Relaxed point defects in CdInPSe (R3m)

Each is one defect in a periodic cell, named by the atoms that it adds and removes. Nearby atoms may have rearranged, and its site needn't be the most stable one. Unless it was free, the lattice is the bulk crystal's, which may come from another functional.

Pt in place of one In atom (Cd12In11P12PtSe12, charge +1), relaxed in r2SCAN+rVV10:
48
Lattice="-8.4226 2.4314 -6.9843 -2.1056 -8.5099 -6.9843 -10.5282 1.2157 6.9843" pbc="T T T"
P -10.45 -6.038 -11.459
In -10.569 -3.601 -10.692
Se -4.186 -7.269 -8.036
Se -14.723 -3.681 -7.991
Se -6.389 -3.691 -8.005
Se -10.522 -3.616 -8.034
Se -8.387 0.005 -8.039
Cd -16.886 -4.882 -7.039
Cd -4.236 -4.843 -6.971
Cd -10.517 -1.188 -6.971
Cd -6.311 -1.249 -6.97
Cd -12.575 -4.851 -6.918
Cd -8.494 -4.91 -6.944
P -16.811 -4.897 -4.488
P -14.801 -1.255 -4.457
P -18.959 -1.175 -4.486
P -8.693 -5.03 -4.369
P -4.297 -4.854 -4.436
P -6.351 -1.304 -4.437
P -10.534 -1.178 -4.441
P -12.597 2.401 -4.441
P -12.413 -4.797 -4.335
Pt -10.637 -6.144 -3.746
In -6.419 -6.127 -3.665
In -14.641 -6.048 -3.694
In -16.908 -2.472 -3.685
In -8.514 -2.51 -3.667
In -12.67 -2.353 -3.691
In -4.189 -2.423 -3.678
In -14.685 1.141 -3.696
In -6.293 1.148 -3.711
In -10.456 1.251 -3.689
Se -10.536 -6.086 -1.279
Se -6.283 1.199 -1.054
Se -12.66 -2.41 -1.042
Se -8.443 -2.415 -1.009
Se -4.209 -2.434 -1.038
Se -14.733 1.179 -1.046
Se -10.469 1.245 -1.018
Cd -10.568 -3.683 -0.052
Cd -12.618 -7.289 -0.032
Cd -6.333 -3.661 -0.005
Cd -12.598 0.02 0.006
Cd -4.179 -0.009 0.012
Cd -8.377 0.031 0.058
P -12.586 0.025 2.537
P -8.25 0.156 2.642
In -10.447 -1.148 3.286

Pt in place of one In atom (Cd12In11P12PtSe12, charge +3), relaxed in r2SCAN+rVV10:
48
Lattice="-8.4226 2.4314 -6.9843 -2.1056 -8.5099 -6.9843 -10.5282 1.2157 6.9843" pbc="T T T"
P -10.442 -6.072 -11.487
In -10.614 -3.678 -10.67
Se -4.268 -7.232 -8.025
Se -6.425 -3.721 -7.985
Se -10.566 -3.614 -8.011
Se -8.382 0.078 -8.041
Se -14.713 -3.678 -7.932
Cd -8.559 -4.994 -7.115
Cd -16.968 -4.766 -7.103
Cd -6.359 -1.294 -7.035
Cd -10.456 -1.191 -6.953
Cd -12.572 -4.882 -6.86
Cd -4.287 -4.849 -6.918
Cd -14.675 -1.231 -6.935
P -8.617 -6.017 -4.701
P -16.809 -4.78 -4.56
P -18.996 -1.274 -4.488
P -6.306 -1.205 -4.501
P -4.289 -4.845 -4.4
P -14.804 -1.162 -4.413
P -10.586 -1.236 -4.427
P -12.438 2.333 -4.45
P -12.559 -4.786 -4.274
In -6.213 1.259 -3.802
In -14.747 -5.976 -3.653
Pt -10.722 -5.999 -3.707
In -10.379 1.194 -3.668
In -6.227 -6.252 -3.559
In -16.873 -2.415 -3.633
In -4.263 -2.427 -3.624
In -12.738 -2.348 -3.571
In -14.513 1.196 -3.577
In -8.433 -1.909 -3.427
Se -10.636 -5.982 -1.273
Se -6.261 1.116 -1.177
Se -4.173 -2.454 -1.009
Se -12.746 -2.344 -0.965
Se -10.507 1.244 -1.003
Se -14.803 1.258 -0.999
Se -8.436 -2.462 -0.915
Cd -12.693 -7.184 -0.042
Cd -10.679 -3.623 -0.04
Cd -4.196 -0.033 0.019
Cd -12.662 0.089 0.013
Cd -8.401 0.059 -0.034
P -7.56 0.625 2.338
P -12.73 0.101 2.536
In -11.028 -1.452 3.437

Pt in place of one In atom (Cd12In11P12PtSe12, charge -1, atomic moments summing to 1.3 μB), relaxed in r2SCAN+rVV10:
48
Lattice="-8.4226 2.4314 -6.9843 -2.1056 -8.5099 -6.9843 -10.5282 1.2157 6.9843" pbc="T T T"
P -10.496 -6.064 -11.446
In -10.546 -3.626 -10.679
Se -4.192 -7.286 -8.029
Se -14.736 -3.673 -8.023
Se -6.36 -3.675 -8.02
Se -10.528 -3.634 -8.03
Se -8.401 0.007 -8.028
Cd -16.91 -4.851 -7.015
Cd -4.213 -4.848 -6.977
Cd -14.774 -1.238 -6.981
Cd -10.516 -1.202 -6.959
Cd -6.3 -1.229 -6.976
Cd -8.468 -4.891 -6.91
Cd -12.627 -4.845 -6.902
P -16.829 -4.887 -4.469
P -18.959 -1.197 -4.468
P -8.649 -4.999 -4.379
P -12.468 -4.865 -4.372
P -4.253 -4.855 -4.438
P -6.327 -1.262 -4.438
P -14.766 -1.234 -4.448
P -10.524 -1.209 -4.43
P -12.62 2.423 -4.43
Pt -10.62 -6.135 -3.791
In -6.416 -6.065 -3.706
In -14.649 -6.025 -3.711
In -16.874 -2.453 -3.703
In -8.454 -2.532 -3.706
In -12.656 -2.438 -3.715
In -4.177 -2.416 -3.691
In -14.752 1.195 -3.716
In -10.501 1.225 -3.685
In -6.304 1.185 -3.695
Se -10.521 -6.078 -1.226
Se -12.633 -2.412 -1.042
Se -8.441 -2.422 -1.038
Se -4.215 -2.438 -1.038
Se -14.716 1.201 -1.043
Se -10.481 1.239 -1.027
Se -6.3 1.205 -1.046
Cd -12.571 -7.261 -0.022
Cd -10.548 -3.717 -0.029
Cd -12.599 0.014 0.025
Cd -4.189 -0.003 0.024
Cd -8.397 -0.007 0.081
P -12.585 0.022 2.559
P -8.337 0.14 2.611
In -10.429 -1.172 3.274

Pt in place of one In atom (Cd12In11P12PtSe12, charge -3), loosely relaxed in r2SCAN+rVV10:
48
Lattice="-8.4226 2.4314 -6.9843 -2.1056 -8.5099 -6.9843 -10.5282 1.2157 6.9843" pbc="T T T"
P -10.563 -6.086 -11.399
In -10.529 -3.65 -10.636
Se -4.201 -7.298 -8.004
Se -10.549 -3.651 -7.999
Se -14.772 -3.642 -8.031
Se -6.288 -3.614 -8.023
Se -8.431 0.04 -7.997
Cd -20.927 -4.765 -6.958
Cd -16.99 -4.758 -6.951
Cd -12.708 -4.846 -6.882
Cd -8.404 -4.836 -6.924
Cd -14.789 -1.223 -6.939
Cd -10.52 -1.21 -6.941
P -12.463 -4.981 -4.401
P -16.863 -4.854 -4.41
P -8.542 -4.92 -4.438
P -4.191 -4.839 -4.429
P -18.967 -1.213 -4.408
P -14.721 -1.192 -4.409
P -10.525 -1.245 -4.411
P -6.297 -1.188 -4.427
P -12.668 2.465 -4.412
Pt -10.49 -6.055 -4.042
In -14.665 -5.987 -3.725
In -6.381 -5.991 -3.726
In -12.646 -2.559 -3.74
In -8.386 -2.515 -3.726
In -16.833 -2.409 -3.7
In -4.17 -2.395 -3.691
In -10.581 1.195 -3.685
In -6.329 1.239 -3.653
In -14.862 1.286 -3.732
Se -10.533 -6.06 -1.235
Se -12.59 -2.419 -1.034
Se -8.45 -2.433 -1.047
Se -4.223 -2.427 -1.023
Se -10.526 1.233 -1.037
Se -6.34 1.222 -1.015
Se -14.718 1.278 -1.029
Cd -10.529 -3.79 0.035
Cd -14.697 -3.64 0.014
Cd -12.642 0.009 0.035
Cd -4.215 0.022 0.043
Cd -16.826 0.056 0.015
Cd -8.458 -0.037 0.102
P -12.597 0.035 2.575
P -8.452 0.209 2.586
In -10.429 -1.178 3.272

Pt in place of one In atom (Cd12In11P12PtSe12, charge -2, atomic moments summing to 0.6 μB), loosely relaxed in r2SCAN+rVV10:
48
Lattice="-8.4226 2.4314 -6.9843 -2.1056 -8.5099 -6.9843 -10.5282 1.2157 6.9843" pbc="T T T"
P -10.492 -6.064 -11.391
In -10.525 -3.61 -10.676
Se -14.761 -3.658 -8.065
Se -4.152 -7.295 -8.011
Se -10.523 -3.621 -8.038
Se -6.296 -3.642 -8.045
Se -8.387 0.036 -8.012
Cd -8.415 -4.861 -6.975
Cd -16.924 -4.819 -6.963
Cd -10.498 -1.194 -6.962
Cd -20.934 -4.803 -6.94
Cd -12.66 -4.816 -6.937
P -8.656 -4.999 -4.48
P -14.732 -1.219 -4.457
P -16.783 -4.889 -4.426
P -12.426 -4.877 -4.442
P -4.235 -4.845 -4.448
P -6.307 -1.253 -4.446
P -18.935 -1.167 -4.429
P -10.513 -1.206 -4.432
P -12.614 2.434 -4.433
Pt -10.585 -6.118 -3.865
In -6.435 -6.034 -3.751
In -8.439 -2.558 -3.751
In -14.585 -6.008 -3.702
In -12.637 -2.474 -3.728
In -16.84 -2.44 -3.724
In -4.15 -2.403 -3.707
In -14.77 1.223 -3.727
In -10.505 1.225 -3.67
In -6.278 1.192 -3.69
Se -10.506 -6.079 -1.157
Se -8.438 -2.451 -1.081
Se -6.283 1.2 -1.052
Se -12.587 -2.413 -1.042
Se -4.201 -2.432 -1.049
Se -14.689 1.232 -1.041
Se -10.474 1.239 -1.025
Cd -10.521 -3.753 0.017
Cd -6.343 -3.667 -0.009
Cd -14.7 -3.63 -0.002
Cd -8.385 -0.053 0.049
Cd -16.803 0.016 -0.001
Cd -12.59 0.014 0.026
Cd -4.17 0.004 0.023
P -8.323 0.174 2.544
P -12.555 0.033 2.564
In -10.377 -1.138 3.281

Pt in place of one In atom (Cd12In11P12PtSe12, atomic moments summing to 0.7 μB), relaxed in r2SCAN+rVV10:
48
Lattice="-8.4226 2.4314 -6.9843 -2.1056 -8.5099 -6.9843 -10.5282 1.2157 6.9843" pbc="T T T"
P -10.453 -6.041 -11.43
In -10.556 -3.592 -10.693
Se -4.172 -7.279 -8.021
Se -14.739 -3.68 -8.022
Se -6.365 -3.68 -8.028
Se -10.525 -3.608 -8.048
Se -8.383 0.015 -8.022
Cd -16.905 -4.866 -7.021
Cd -8.478 -4.902 -6.978
Cd -21.006 -4.842 -6.98
Cd -4.223 -4.842 -6.977
Cd -10.51 -1.19 -6.964
Cd -6.297 -1.245 -6.976
Cd -12.596 -4.827 -6.92
P -16.785 -4.902 -4.476
P -18.947 -1.156 -4.474
P -14.784 -1.247 -4.466
P -8.7 -5.031 -4.435
P -4.293 -4.854 -4.443
P -12.41 -4.791 -4.377
P -6.345 -1.303 -4.441
P -10.534 -1.176 -4.435
P -12.595 2.397 -4.437
Pt -10.629 -6.142 -3.796
In -6.441 -6.114 -3.693
In -14.607 -6.035 -3.684
In -16.892 -2.468 -3.706
In -8.511 -2.532 -3.692
In -12.665 -2.371 -3.687
In -4.178 -2.419 -3.685
In -14.696 1.151 -3.688
In -6.278 1.154 -3.711
In -10.455 1.251 -3.666
Se -10.534 -6.091 -1.227
Se -6.272 1.189 -1.065
Se -12.641 -2.403 -1.031
Se -8.446 -2.429 -1.037
Se -4.206 -2.437 -1.042
Se -14.71 1.184 -1.033
Se -10.458 1.247 -1.01
Cd -10.556 -3.712 -0.035
Cd -6.338 -3.667 -0.018
Cd -12.579 0.022 0.024
Cd -4.172 -0.01 0.018
Cd -8.363 0.002 0.06
P -12.568 0.028 2.556
P -8.241 0.151 2.605
In -10.412 -1.134 3.3

Pt in place of one In atom (Cd12In11P12PtSe12, charge +2, atomic moments summing to 0.6 μB), relaxed in r2SCAN+rVV10:
48
Lattice="-8.4226 2.4314 -6.9843 -2.1056 -8.5099 -6.9843 -10.5282 1.2157 6.9843" pbc="T T T"
P -10.469 -6.047 -11.438
In -10.566 -3.607 -10.688
Se -4.184 -7.276 -8.044
Se -14.729 -3.668 -7.985
Se -6.377 -3.687 -8.013
Se -10.52 -3.616 -8.03
Se -8.388 0.01 -8.045
Cd -16.858 -4.894 -7.014
Cd -12.577 -4.864 -6.968
Cd -8.481 -4.902 -6.973
Cd -4.245 -4.852 -6.976
Cd -6.321 -1.256 -6.976
Cd -14.736 -1.219 -6.978
Cd -10.51 -1.189 -6.978
P -16.81 -4.891 -4.473
P -18.953 -1.18 -4.47
P -8.641 -4.993 -4.384
P -12.395 -4.907 -4.376
P -4.282 -4.852 -4.443
P -6.341 -1.289 -4.444
P -14.777 -1.242 -4.449
P -10.53 -1.192 -4.448
P -12.613 2.413 -4.447
In -14.668 -6.092 -3.693
Pt -10.543 -6.093 -3.656
In -6.379 -6.128 -3.656
In -16.885 -2.461 -3.688
In -8.495 -2.466 -3.656
In -12.638 -2.395 -3.687
In -4.206 -2.431 -3.665
In -14.709 1.188 -3.688
In -10.482 1.24 -3.696
In -6.298 1.157 -3.706
Se -10.54 -6.089 -1.214
Se -12.659 -2.44 -1.051
Se -14.757 1.192 -1.051
Se -8.432 -2.422 -1.001
Se -4.201 -2.431 -1.037
Se -10.498 1.23 -1.033
Se -6.282 1.201 -1.047
Cd -10.56 -3.651 -0.026
Cd -12.62 0.004 -0.028
Cd -8.391 0.039 0.012
Cd -4.176 -0.007 0.007
Cd -0.015 -0.013 -0.004
P -12.617 0.005 2.505
P -8.339 0.222 2.605
In -10.499 -1.153 3.29
